Relaxed structures: P63/mmc SrAgP(0001) on P63/mmc WSe2(0001)

4 cells of SrAgP(0001) on 7 of WSe2(0001), with [1-210] along [5-4-10]; the film is strained by −0.7% and −0.7% in the plane and +0.6% along its normal. The learned potential PET-MAD placed the film on the substrate, for up to three pairs of terminations. DFT then relaxed up to 6 Å on each side of the interface, with the rest of the substrate held and the rest of the film rigid, and the same atoms of each slab alone.

The interface (24 Ag, 24 P, 56 Se, 24 Sr and 28 W atoms), relaxed in r2SCAN+rVV10:
156
Lattice="-1.6497 8.5719 0 -6.5986 -5.7146 0 0 0 64" pbc="T T F"
Se -6.592 -1.912 7.035
Se -3.293 -1.912 7.035
Se -4.942 0.946 7.035
Se -1.643 0.946 7.035
Se -6.592 3.803 7.035
Se -3.293 3.803 7.035
Se -1.643 6.66 7.035
W -6.595 -3.817 8.699
W -4.945 -0.959 8.699
W -1.646 -0.959 8.699
W -6.595 1.898 8.699
W -3.296 1.898 8.699
W -4.945 4.755 8.699
W -1.646 4.755 8.699
Se -6.595 -1.912 10.359
Se -3.296 -1.912 10.359
Se -4.945 0.945 10.359
Se -1.646 0.945 10.359
Se -6.595 3.803 10.359
Se -3.296 3.803 10.359
Se -1.646 6.66 10.359
Se -6.599 -3.81 13.675
Se -4.949 -0.952 13.675
Se -1.65 -0.952 13.675
Se -6.599 1.905 13.675
Se -3.299 1.905 13.675
Se -4.949 4.762 13.675
Se -1.65 4.762 13.675
W -6.599 -1.905 15.341
W -3.299 -1.905 15.341
W -4.949 0.952 15.341
W -1.65 0.952 15.341
W -6.599 3.81 15.341
W -3.299 3.81 15.341
W -1.65 6.667 15.341
Se -6.599 -3.81 17.008
Se -4.949 -0.952 17.008
Se -1.65 -0.952 17.008
Se -6.599 1.905 17.008
Se -3.299 1.905 17.008
Se -4.949 4.762 17.008
Se -1.65 4.762 17.008
Se -6.599 -1.905 20.217
Se -3.299 -1.905 20.217
Se -4.949 0.952 20.217
Se -1.65 0.952 20.217
Se -6.599 3.81 20.217
Se -3.299 3.81 20.217
Se -1.65 6.667 20.217
W -6.599 -3.81 21.883
W -4.949 -0.952 21.883
W -1.65 -0.952 21.883
W -6.599 1.905 21.883
W -3.299 1.905 21.883
W -4.949 4.762 21.883
W -1.65 4.762 21.883
Se -6.599 -1.905 23.549
Se -3.299 -1.905 23.549
Se -4.949 0.952 23.549
Se -1.65 0.952 23.549
Se -6.599 3.81 23.549
Se -3.299 3.81 23.549
Se -1.65 6.667 23.549
Se -6.636 -3.787 26.776
Se -4.987 -0.942 26.796
Se -1.681 -0.925 26.804
Se -6.631 1.94 26.81
Se -3.321 1.94 26.8
Se -4.979 4.793 26.787
Se -1.691 4.795 26.81
W -6.65 -1.913 28.467
W -3.331 -1.898 28.47
W -4.961 0.969 28.454
W -1.665 0.986 28.472
W -3.351 3.849 28.481
W -6.64 3.874 28.469
W -1.688 6.698 28.478
Se -5.01 -0.948 30.101
Se -3.326 1.934 30.139
Se -6.594 1.956 30.104
Se -1.686 4.778 30.148
Se -6.633 -3.788 30.172
Se -1.694 -0.91 30.153
Se -4.991 4.795 30.166
Sr -3.747 -0.125 32.794
Sr -1.407 6.893 32.757
Ag -4.71 -2.749 34.347
Ag -2.232 4.371 34.4
P -6.306 -0.726 34.497
P -3.849 6.413 34.546
Ag -5.49 1.68 34.618
Ag -1.336 0.248 34.669
P -7.147 3.517 34.739
P -3.029 2.082 34.825
Sr -0.516 2.63 36.604
Sr -4.667 4.056 36.602
Sr -3.866 -0.316 36.674
Sr -1.377 6.827 36.669
P -4.673 -2.666 38.754
Ag -6.323 -0.761 38.754
P -1.374 0.191 38.754
P -5.498 1.62 38.754
Ag -3.023 2.096 38.754
Ag -7.147 3.525 38.754
P -2.199 4.477 38.754
Ag -3.848 6.382 38.754
Sr -3.848 -0.285 40.828
Sr -0.549 2.572 40.828
Sr -4.673 4.001 40.828
Sr -1.374 6.858 40.828
Ag -4.673 -2.666 42.903
P -6.323 -0.761 42.903
Ag -1.374 0.191 42.903
Ag -5.498 1.62 42.903
P -3.023 2.096 42.903
P -7.147 3.525 42.903
Ag -2.199 4.477 42.903
P -3.848 6.382 42.903
Sr -3.848 -0.285 44.977
Sr -0.549 2.572 44.977
Sr -4.673 4.001 44.977
Sr -1.374 6.858 44.977
P -4.673 -2.666 47.051
Ag -6.323 -0.761 47.051
P -1.374 0.191 47.051
P -5.498 1.62 47.051
Ag -3.023 2.096 47.051
Ag -7.147 3.525 47.051
P -2.199 4.477 47.051
Ag -3.848 6.382 47.051
Sr -3.848 -0.285 49.126
Sr -0.549 2.572 49.126
Sr -4.673 4.001 49.126
Sr -1.374 6.858 49.126
Ag -4.673 -2.666 51.2
P -6.323 -0.761 51.2
Ag -1.374 0.191 51.2
Ag -5.498 1.62 51.2
P -3.023 2.096 51.2
P -7.147 3.525 51.2
Ag -2.199 4.477 51.2
P -3.848 6.382 51.2
Sr -0.536 2.612 53.242
Sr -4.66 4.04 53.242
Sr -3.866 -0.336 53.295
Sr -1.392 6.807 53.295
P -1.365 0.224 55.093
P -5.489 1.652 55.093
Ag -3.055 2.008 55.256
Ag -7.18 3.437 55.256
P -4.675 -2.667 55.487
P -2.2 4.476 55.487
Ag -6.279 -0.637 55.557
Ag -3.804 6.506 55.557
Sr -0.592 2.462 57.017
Sr -4.716 3.891 57.017

The strained slab of P63/mmc SrAgP(0001) alone (24 Ag, 24 P and 24 Sr atoms), relaxed in r2SCAN+rVV10:
72
Lattice="-1.6497 8.5719 0 -6.5986 -5.7146 0 0 0 38.4" pbc="T T F"
Sr -3.803 -0.163 7.142
Sr -7.927 1.266 7.142
Ag -4.704 -2.761 8.633
Ag -2.229 4.381 8.633
P -6.308 -0.727 8.667
P -3.834 6.416 8.667
Ag -1.335 0.293 8.916
Ag -5.46 1.722 8.916
P -3.024 2.084 9.024
P -7.149 3.513 9.023
Sr -3.85 -0.299 10.931
Sr -0.524 2.636 10.86
Sr -4.648 4.065 10.859
Sr -1.376 6.845 10.931
P -4.664 -2.65 12.977
Ag -6.314 -0.745 12.977
P -1.365 0.208 12.977
P -5.489 1.636 12.977
Ag -3.015 2.113 12.977
Ag -7.139 3.541 12.977
P -2.19 4.494 12.977
Ag -3.84 6.399 12.977
Sr -3.84 -0.269 15.052
Sr -0.54 2.589 15.052
Sr -4.665 4.017 15.052
Sr -1.365 6.875 15.052
Ag -4.664 -2.65 17.126
P -6.314 -0.745 17.126
Ag -1.365 0.208 17.126
Ag -5.489 1.636 17.126
P -3.015 2.113 17.126
P -7.139 3.541 17.126
Ag -2.19 4.494 17.126
P -3.84 6.399 17.126
Sr -3.84 -0.269 19.201
Sr -0.54 2.589 19.201
Sr -4.665 4.017 19.201
Sr -1.365 6.875 19.201
P -4.664 -2.65 21.275
Ag -6.314 -0.745 21.275
P -1.365 0.208 21.275
P -5.489 1.636 21.275
Ag -3.015 2.113 21.275
Ag -7.139 3.541 21.275
P -2.19 4.494 21.275
Ag -3.84 6.399 21.275
Sr -3.84 -0.269 23.349
Sr -0.54 2.589 23.349
Sr -4.665 4.017 23.349
Sr -1.365 6.875 23.349
Ag -4.664 -2.65 25.424
P -6.314 -0.745 25.424
Ag -1.365 0.208 25.424
Ag -5.489 1.636 25.424
P -3.015 2.113 25.424
P -7.139 3.541 25.424
Ag -2.19 4.494 25.424
P -3.84 6.399 25.424
Sr -3.858 -0.32 27.518
Sr -0.528 2.628 27.465
Sr -4.652 4.057 27.465
Sr -1.383 6.823 27.518
P -1.357 0.24 29.316
P -5.481 1.669 29.316
Ag -3.047 2.024 29.479
Ag -7.171 3.453 29.479
P -4.666 -2.651 29.71
P -2.192 4.492 29.71
Ag -6.27 -0.621 29.78
Ag -3.796 6.522 29.78
Sr -0.583 2.479 31.24
Sr -4.707 3.907 31.24

The interface (24 Ag, 24 P, 56 Se, 24 Sr and 28 W atoms), relaxed in r2SCAN+rVV10:
156
Lattice="-1.6497 8.5719 0 -6.5986 -5.7146 0 0 0 64.8" pbc="T T F"
Se -6.592 -1.912 6.857
Se -3.293 -1.912 6.857
Se -4.942 0.946 6.857
Se -1.643 0.946 6.857
Se -6.592 3.803 6.857
Se -3.293 3.803 6.857
Se -1.643 6.66 6.857
W -6.595 -3.817 8.521
W -4.945 -0.959 8.521
W -1.646 -0.959 8.521
W -6.595 1.898 8.521
W -3.296 1.898 8.521
W -4.945 4.755 8.521
W -1.646 4.755 8.521
Se -6.595 -1.912 10.181
Se -3.296 -1.912 10.181
Se -4.945 0.945 10.181
Se -1.646 0.945 10.181
Se -6.595 3.803 10.181
Se -3.296 3.803 10.181
Se -1.646 6.66 10.181
Se -6.599 -3.81 13.498
Se -4.949 -0.952 13.498
Se -1.65 -0.952 13.498
Se -6.599 1.905 13.498
Se -3.299 1.905 13.498
Se -4.949 4.762 13.498
Se -1.65 4.762 13.498
W -6.599 -1.905 15.164
W -3.299 -1.905 15.164
W -4.949 0.952 15.164
W -1.65 0.952 15.164
W -6.599 3.81 15.164
W -3.299 3.81 15.164
W -1.65 6.667 15.164
Se -6.599 -3.81 16.83
Se -4.949 -0.952 16.83
Se -1.65 -0.952 16.83
Se -6.599 1.905 16.83
Se -3.299 1.905 16.83
Se -4.949 4.762 16.83
Se -1.65 4.762 16.83
Se -6.599 -1.905 20.039
Se -3.299 -1.905 20.039
Se -4.949 0.952 20.039
Se -1.65 0.952 20.039
Se -6.599 3.81 20.039
Se -3.299 3.81 20.039
Se -1.65 6.667 20.039
W -6.599 -3.81 21.705
W -4.949 -0.952 21.705
W -1.65 -0.952 21.705
W -6.599 1.905 21.705
W -3.299 1.905 21.705
W -4.949 4.762 21.705
W -1.65 4.762 21.705
Se -6.599 -1.905 23.372
Se -3.299 -1.905 23.372
Se -4.949 0.952 23.372
Se -1.65 0.952 23.372
Se -6.599 3.81 23.372
Se -3.299 3.81 23.372
Se -1.65 6.667 23.372
Se -6.628 -3.826 26.629
Se -4.978 -0.97 26.614
Se -1.683 -0.963 26.616
Se -6.629 1.893 26.601
Se -3.323 1.892 26.612
Se -1.674 4.75 26.611
Se -4.981 4.752 26.616
W -6.629 -1.911 28.285
W -3.329 -1.919 28.285
W -4.983 0.938 28.268
W -1.682 0.932 28.29
W -6.62 3.785 28.284
W -3.328 3.804 28.274
W -1.679 6.654 28.273
Se -6.627 1.88 29.932
Se -3.341 1.904 29.93
Se -6.622 -3.826 29.95
Se -4.977 -0.959 29.952
Se -1.675 -0.973 29.956
Se -4.975 4.745 29.957
Se -1.681 4.754 29.952
Ag -0.31 0.884 32.529
Ag -4.443 2.292 32.606
P -6.753 2.314 33.341
P -2.605 0.879 33.361
Sr -2.595 7.596 34.948
Sr -5.073 0.453 34.972
Sr -1.839 3.112 35.022
Sr -5.963 4.536 35.012
Ag -5.927 -2.019 36.983
P -3.465 -1.574 36.999
P -7.589 -0.144 37
Ag -2.638 0.805 36.995
Ag -6.767 2.237 36.998
Ag -3.454 5.126 36.982
P -6.75 -4.391 37.109
P -4.276 2.752 37.105
Sr -5.11 0.344 39.114
Sr -1.811 3.202 39.114
Sr -5.935 4.63 39.114
Sr -2.636 7.487 39.114
Ag -6.76 -4.418 41.189
P -5.935 -2.037 41.189
Ag -3.46 -1.561 41.189
Ag -7.585 -0.132 41.189
P -2.636 0.821 41.189
P -6.76 2.249 41.189
Ag -4.285 2.725 41.189
P -3.46 5.106 41.189
Sr -5.11 0.344 43.263
Sr -1.811 3.202 43.263
Sr -5.935 4.63 43.263
Sr -2.636 7.487 43.263
P -6.76 -4.418 45.337
Ag -5.935 -2.037 45.337
P -3.46 -1.561 45.337
P -7.585 -0.132 45.337
Ag -2.636 0.821 45.337
Ag -6.76 2.249 45.337
P -4.285 2.725 45.337
Ag -3.46 5.106 45.337
Sr -5.11 0.344 47.412
Sr -1.811 3.202 47.412
Sr -5.935 4.63 47.412
Sr -2.636 7.487 47.412
Ag -6.76 -4.418 49.486
P -5.935 -2.037 49.486
Ag -3.46 -1.561 49.486
Ag -7.585 -0.132 49.486
P -2.636 0.821 49.486
P -6.76 2.249 49.486
Ag -4.285 2.725 49.486
P -3.46 5.106 49.486
Sr -5.11 0.344 51.56
Sr -1.811 3.202 51.56
Sr -5.935 4.63 51.56
Sr -2.636 7.487 51.56
Ag -5.941 -2.062 53.606
P -3.456 -1.549 53.564
P -7.58 -0.121 53.564
Ag -3.467 5.082 53.606
P -6.765 -4.434 53.652
Ag -2.631 0.836 53.695
Ag -6.755 2.265 53.695
P -4.291 2.709 53.652
Sr -5.144 0.243 55.636
Sr -2.669 7.387 55.636
Sr -1.773 3.307 55.727
Sr -5.897 4.736 55.727
P -5.917 -1.975 57.425
P -3.443 5.168 57.425
Ag -3.606 -1.971 58.058
Ag -1.131 5.172 58.058

The strained slab of P63/mmc SrAgP(0001) alone (24 Ag, 24 P and 24 Sr atoms), relaxed in r2SCAN+rVV10:
72
Lattice="-1.6497 8.5719 0 -6.5986 -5.7146 0 0 0 40.32" pbc="T T F"
Ag -0.318 0.915 7.46
Ag -4.441 2.345 7.46
P -2.627 0.917 8.083
P -6.75 2.347 8.083
Sr -5.088 0.479 9.757
Sr -1.866 3.112 9.826
Sr -5.99 4.541 9.826
Sr -2.612 7.622 9.757
Ag -5.945 -1.997 11.803
P -3.481 -1.552 11.8
P -7.605 -0.124 11.8
Ag -2.658 0.824 11.832
Ag -6.782 2.253 11.832
Ag -3.47 5.146 11.803
P -6.768 -4.373 11.934
P -4.293 2.77 11.934
Sr -5.126 0.368 13.931
Sr -1.826 3.225 13.931
Sr -5.95 4.654 13.931
Sr -2.651 7.511 13.931
Ag -6.775 -4.394 16.005
P -5.95 -2.013 16.005
Ag -3.476 -1.537 16.005
Ag -7.6 -0.109 16.005
P -2.651 0.844 16.005
P -6.775 2.272 16.005
Ag -4.301 2.749 16.005
P -3.476 5.13 16.005
Sr -5.126 0.368 18.08
Sr -1.826 3.225 18.08
Sr -5.95 4.654 18.08
Sr -2.651 7.511 18.08
P -6.775 -4.394 20.154
Ag -5.95 -2.013 20.154
P -3.476 -1.537 20.154
P -7.6 -0.109 20.154
Ag -2.651 0.844 20.154
Ag -6.775 2.272 20.154
P -4.301 2.749 20.154
Ag -3.476 5.13 20.154
Sr -5.126 0.368 22.228
Sr -1.826 3.225 22.228
Sr -5.95 4.654 22.228
Sr -2.651 7.511 22.228
Ag -6.775 -4.394 24.303
P -5.95 -2.013 24.303
Ag -3.476 -1.537 24.303
Ag -7.6 -0.109 24.303
P -2.651 0.844 24.303
P -6.775 2.272 24.303
Ag -4.301 2.749 24.303
P -3.476 5.13 24.303
Sr -5.126 0.368 26.377
Sr -1.826 3.225 26.377
Sr -5.95 4.654 26.377
Sr -2.651 7.511 26.377
Ag -5.957 -2.038 28.423
P -3.471 -1.526 28.38
P -7.595 -0.097 28.38
Ag -3.482 5.105 28.423
P -6.781 -4.411 28.469
Ag -2.646 0.859 28.512
Ag -6.77 2.288 28.512
P -4.307 2.733 28.469
Sr -5.159 0.267 30.453
Sr -1.789 3.331 30.544
Sr -5.913 4.759 30.544
Sr -2.685 7.41 30.453
P -5.933 -1.952 32.242
P -3.458 5.192 32.242
Ag -3.621 -1.948 32.875
Ag -1.147 5.195 32.875
